Relaxed structures: R-3m Bi2Se3(0001) on Fm-3m SrF2(111)

1 cell of Bi2Se3(0001) on 1 of SrF2(111), with [2-1-10] along [10-1]; the film is strained by −1.6% and −1.6% in the plane and +1.7% along its normal. The learned potential PET-MAD placed the film on the substrate, for up to three pairs of terminations. DFT then relaxed up to 6 Å on each side of the interface, with the rest of the substrate held and the rest of the film rigid, and the same atoms of each slab alone.

The interface (6 Bi, 12 F, 9 Se and 6 Sr atoms), relaxed in r2SCAN+rVV10:
33
Lattice="4.0827 0 0 -2.0414 3.5358 0 0 0 61.44" pbc="T T F"
F 0.004 0.002 6.838
Sr 2.043 1.178 7.654
F 0.004 2.357 8.492
F 2.043 1.18 10.13
Sr -0.002 2.357 10.97
F 0 0 11.806
F 0 2.357 13.473
Sr 0 0 14.306
F 2.041 1.179 15.14
F 0 0 16.807
Sr 2.041 1.179 17.64
F 0 2.357 18.473
F 2.041 1.179 20.14
Sr 0 2.357 20.971
F 0 0 21.811
F 0 2.357 23.45
Sr 0 0 24.289
F 2.042 1.179 25.109
Se 0 0.009 27.742
Bi 2.043 1.187 29.302
Se 0 2.367 31.265
Bi -0.001 0.011 33.227
Se 2.04 1.189 34.819
Se -0.002 2.368 37.605
Bi -0.002 0.011 39.197
Se 2.04 1.189 41.163
Bi -0.001 2.368 43.129
Se -0.001 0.011 44.721
Se 2.039 1.189 47.507
Bi -0.002 2.368 49.099
Se -0.002 0.017 51.046
Bi 2.038 1.198 53.005
Se -0.003 2.378 54.578

The strained slab of R-3m Bi2Se3(0001) alone (6 Bi and 9 Se atoms), relaxed in r2SCAN+rVV10:
15
Lattice="4.0827 0 0 -2.0414 3.5358 0 0 0 40.32" pbc="T T F"
Se 0.007 0.014 6.744
Bi 2.047 1.191 8.317
Se 0.002 2.369 10.277
Bi -0.002 0.006 12.225
Se 2.039 1.184 13.818
Se -0.003 2.363 16.603
Bi -0.003 0.006 18.195
Se 2.039 1.184 20.162
Bi -0.002 2.363 22.127
Se -0.002 0.006 23.719
Se 2.038 1.184 26.505
Bi -0.003 2.363 28.097
Se -0.003 0.012 30.044
Bi 2.037 1.193 32.003
Se -0.004 2.373 33.576
